Relaxed structures: Fm-3m TiC(100) on Pnnm NiSb2(101)

9 cells of TiC(100) on 2 of NiSb2(101), with [01-1] along [1-1-1]; the film is strained by −0.7% and −3.0% in the plane and +1.1% along its normal. The learned potential PET-MAD placed the film on the substrate, for up to three pairs of terminations. DFT then relaxed up to 6 Å on each side of the interface, with the rest of the substrate held and the rest of the film rigid, and the same atoms of each slab alone.

The interface (54 C, 16 Ni, 32 Sb and 54 Ti atoms), relaxed in r2SCAN+rVV10:
156
Lattice="6.2945 6.4464 0 -6.2945 6.4464 0 0 0 38.4" pbc="T T F"
Sb 0.939 2.286 7.458
Sb -4.085 5.511 7.466
Sb 2.21 5.511 7.466
Sb 0.939 8.732 7.458
Ni 0.052 0.081 8.251
Ni -3.2 3.307 8.255
Ni 3.094 3.307 8.255
Ni 0.052 6.528 8.251
Sb -0.86 4.196 8.637
Sb -2.284 7.424 8.636
Sb 4.01 7.424 8.636
Sb -0.86 10.643 8.637
Sb 2.241 3.59 10.532
Sb -5.391 6.813 10.53
Sb 0.903 6.813 10.53
Sb 2.241 10.037 10.532
Ni -0.02 4.512 11.12
Ni -3.13 7.738 11.119
Ni 3.165 7.738 11.119
Ni -0.02 10.959 11.12
Sb -0.889 2.211 11.812
Sb -2.261 5.435 11.811
Sb 4.034 5.435 11.811
Sb -0.889 8.658 11.812
Sb 0.892 4.638 13.52
Sb 2.305 7.819 13.502
Sb -3.979 7.871 13.608
Sb 0.843 11.082 13.553
Ni 0.052 8.725 14.142
Ni 0.059 2.347 14.206
Ni -3.176 5.543 14.231
Ni 3.154 5.533 14.232
Sb -2.214 3.251 14.69
Sb -0.885 6.46 14.829
Sb 5.4 6.53 14.878
Sb -2.124 9.728 14.883
Sb 0.869 8.812 16.595
Sb 2.177 5.49 16.697
Sb 0.947 2.452 16.774
Sb -4.152 5.712 16.767
Ni -3.226 3.41 16.934
Ni -0.136 0.227 17.299
Ni -0.042 6.5 17.254
Sb -0.953 10.801 17.545
Sb 3.747 7.636 17.748
Sb -1.074 4.216 17.8
Sb -2.143 7.612 17.799
Ni 2.984 3.432 18.106
C 2.965 7.812 19.921
C -1.218 3.546 19.979
C 0.857 5.697 20.035
C -1.25 7.843 20.029
C 0.854 9.974 20.024
C 0.856 1.368 20.062
Ti 0.864 3.529 20.143
C 2.937 3.534 20.067
Ti -3.357 3.565 20.051
Ti -5.439 5.677 20.131
C -3.36 5.695 20.064
Ti 2.939 5.669 20.132
C 5.049 5.672 20.076
Ti 0.851 7.832 20.103
Ti -1.191 1.349 20.168
Ti -1.234 5.726 20.17
Ti -3.385 7.828 20.221
Ti -1.248 9.983 20.187
C -1.243 1.388 22.239
C -3.335 3.53 22.197
C 0.851 3.54 22.237
C -5.439 5.679 22.243
C -1.24 5.688 22.246
C 2.951 5.692 22.231
C 0.862 7.836 22.212
Ti 0.851 1.384 22.307
Ti -1.246 3.544 22.268
Ti 2.947 3.54 22.277
Ti -3.343 5.676 22.283
Ti 0.861 5.692 22.278
Ti 5.055 5.68 22.291
C -3.343 7.834 22.274
Ti -1.243 7.835 22.302
Ti 2.958 7.84 22.267
C -1.241 9.98 22.261
Ti 0.863 9.979 22.27
Ti -1.245 1.389 24.444
C 0.855 1.387 24.428
Ti -3.34 3.535 24.436
C -1.242 3.539 24.417
Ti 0.856 3.539 24.439
C 2.953 3.538 24.431
Ti -5.436 5.68 24.442
C -3.341 5.679 24.427
Ti -1.24 5.683 24.442
C 0.857 5.687 24.421
Ti 2.954 5.685 24.436
C 5.051 5.684 24.426
Ti -3.341 7.836 24.45
C -1.24 7.833 24.423
Ti 0.861 7.836 24.437
C 2.956 7.836 24.411
Ti -1.242 9.984 24.445
C 0.861 9.979 24.421
C -1.241 1.387 26.617
Ti 0.856 1.388 26.606
C -3.339 3.536 26.617
Ti -1.242 3.537 26.606
C 0.858 3.536 26.617
Ti 2.954 3.537 26.606
C -5.437 5.685 26.617
Ti -3.34 5.686 26.606
C -1.241 5.685 26.617
Ti 0.856 5.686 26.606
C 2.956 5.685 26.617
Ti 5.052 5.686 26.606
C -3.339 7.833 26.617
Ti -1.242 7.834 26.606
C 0.857 7.833 26.617
Ti 2.954 7.834 26.606
C -1.241 9.982 26.617
Ti 0.856 9.983 26.606
Ti -1.241 1.389 28.768
C 0.856 1.387 28.788
Ti -3.339 3.538 28.768
C -1.242 3.535 28.788
Ti 0.858 3.538 28.768
C 2.954 3.535 28.788
Ti -5.437 5.686 28.768
C -3.34 5.684 28.788
Ti -1.241 5.686 28.768
C 0.856 5.684 28.788
Ti 2.956 5.686 28.768
C 5.052 5.684 28.788
Ti -3.339 7.835 28.768
C -1.242 7.833 28.788
Ti 0.857 7.835 28.768
C 2.954 7.833 28.788
Ti -1.241 9.984 28.768
C 0.856 9.982 28.788
Ti 0.858 1.387 30.88
Ti -1.241 3.536 30.88
Ti 2.956 3.536 30.88
Ti -3.339 5.685 30.88
Ti 0.858 5.685 30.88
Ti 5.054 5.685 30.88
Ti -1.241 7.833 30.88
Ti 2.956 7.833 30.88
Ti 0.858 9.982 30.88
C -1.24 1.388 30.987
C -3.338 3.536 30.987
C 0.858 3.536 30.987
C -5.437 5.685 30.987
C -1.24 5.685 30.987
C 2.956 5.685 30.987
C -3.338 7.834 30.987
C 0.858 7.834 30.987
C -1.24 9.983 30.987

The strained slab of Fm-3m TiC(100) alone (54 C and 54 Ti atoms), relaxed in r2SCAN+rVV10:
108
Lattice="6.2945 6.4464 0 -6.2945 6.4464 0 0 0 24" pbc="T T F"
C 0.869 1.383 6.529
C -1.229 3.532 6.529
C 2.967 3.532 6.529
C -3.327 5.68 6.528
C 0.869 5.68 6.529
C 5.065 5.68 6.529
C -1.229 7.829 6.529
C 2.967 7.829 6.529
C 0.869 9.978 6.529
Ti -1.229 1.382 6.625
Ti -3.327 3.531 6.625
Ti 0.869 3.531 6.625
Ti -5.425 5.68 6.625
Ti -1.229 5.68 6.625
Ti 2.967 5.68 6.625
Ti -3.327 7.829 6.625
Ti 0.869 7.829 6.625
Ti -1.229 9.978 6.625
C -1.229 1.383 8.725
Ti 0.869 1.383 8.749
C -3.327 3.531 8.725
Ti -1.229 3.531 8.749
C 0.869 3.531 8.725
Ti 2.967 3.531 8.749
C -5.425 5.68 8.725
Ti -3.327 5.68 8.749
C -1.229 5.68 8.725
Ti 0.869 5.68 8.749
C 2.967 5.68 8.725
Ti 5.065 5.68 8.749
C -3.327 7.829 8.725
Ti -1.229 7.829 8.749
C 0.869 7.829 8.725
Ti 2.967 7.829 8.749
C -1.229 9.978 8.725
Ti 0.869 9.978 8.749
Ti -1.229 1.382 10.915
C 0.869 1.383 10.905
Ti -3.327 3.531 10.915
C -1.229 3.531 10.905
Ti 0.869 3.531 10.915
C 2.967 3.531 10.905
Ti -5.425 5.68 10.915
C -3.327 5.68 10.904
Ti -1.229 5.68 10.915
C 0.869 5.68 10.905
Ti 2.967 5.68 10.915
C 5.066 5.68 10.905
Ti -3.327 7.829 10.915
C -1.229 7.829 10.904
Ti 0.869 7.829 10.915
C 2.967 7.829 10.904
Ti -1.229 9.978 10.915
C 0.869 9.978 10.905
C -1.228 1.382 13.096
Ti 0.869 1.383 13.085
C -3.326 3.531 13.096
Ti -1.229 3.532 13.085
C 0.87 3.531 13.096
Ti 2.967 3.532 13.085
C -5.424 5.68 13.096
Ti -3.328 5.681 13.085
C -1.228 5.68 13.096
Ti 0.869 5.681 13.085
C 2.968 5.68 13.096
Ti 5.065 5.681 13.085
C -3.326 7.828 13.096
Ti -1.229 7.83 13.085
C 0.87 7.828 13.096
Ti 2.967 7.83 13.085
C -1.228 9.977 13.096
Ti 0.869 9.978 13.085
Ti -1.228 1.384 15.248
Ti -3.326 3.533 15.248
Ti 0.87 3.533 15.248
Ti -5.424 5.681 15.248
Ti -1.228 5.681 15.248
Ti 2.968 5.681 15.248
Ti -3.326 7.83 15.248
Ti 0.87 7.83 15.248
Ti -1.228 9.979 15.248
C 0.869 1.382 15.268
C -1.23 3.53 15.268
C 2.967 3.53 15.268
C -3.328 5.679 15.268
C 0.869 5.679 15.268
C 5.065 5.679 15.268
C -1.23 7.828 15.268
C 2.967 7.828 15.268
C 0.869 9.977 15.268
Ti 0.87 1.382 17.359
Ti -1.228 3.531 17.359
Ti 2.968 3.531 17.359
Ti -3.326 5.68 17.359
Ti 0.87 5.68 17.359
Ti 5.066 5.68 17.359
Ti -1.228 7.829 17.359
Ti 2.968 7.829 17.359
Ti 0.87 9.977 17.359
C -1.228 1.383 17.467
C -3.326 3.531 17.467
C 0.87 3.531 17.467
C -5.424 5.68 17.467
C -1.228 5.68 17.467
C 2.969 5.68 17.467
C -3.326 7.829 17.467
C 0.87 7.829 17.467
C -1.228 9.978 17.467
